Relaxed structures: SrIr2O6

In SrIr2O6, a fraction x of the Ir atoms was replaced by Rh. Every composition used one cell of 9 atoms with 2 of these sites, and the atoms and the lattice relaxed.

SrIr2O6 (P-31m), spin-polarized, relaxed in PBEsol (Quantum ESPRESSO):
{"group": "P-31m", "cell": {"a": 5.281, "c": 5.133}, "sites": [["Ir", "2d", "1/3", "2/3", 0.5], ["O", "6k", 0, 0.3796, 0.2963], ["Sr", "1a", 0, 0, 0]]}

SrIr2O6 (P-31m), spin-polarized, relaxed in r2SCAN-L (VASP):
{"group": "P-31m", "cell": {"a": 5.324, "c": 5.182}, "sites": [["Ir", "2d", "1/3", "2/3", 0.5], ["O", "6k", 0, 0.3775, 0.2962], ["Sr", "1a", 0, 0, 0]]}

SrIrRhO6 (P312), spin-polarized, relaxed in r2SCAN-L (VASP):
{"group": "P312", "cell": {"a": 5.274, "c": 5.222}, "sites": [["Ir", "1f", "2/3", "1/3", 0.5], ["O", "6l", 0.38, 0.0043, 0.2966], ["Rh", "1d", "1/3", "2/3", 0.5], ["Sr", "1a", 0, 0, 0]]}

SrRh2O6 (P-31m), spin-polarized, relaxed in r2SCAN-L (VASP) (doubtful: the cells may be in different spin or electronic states, so their differences needn't come from the stated change):
{"group": "P-31m", "cell": {"a": 5.215, "c": 5.326}, "sites": [["O", "6k", 0, 0.3716, 0.3001], ["Rh", "2d", "1/3", "2/3", 0.5], ["Sr", "1a", 0, 0, 0]]}
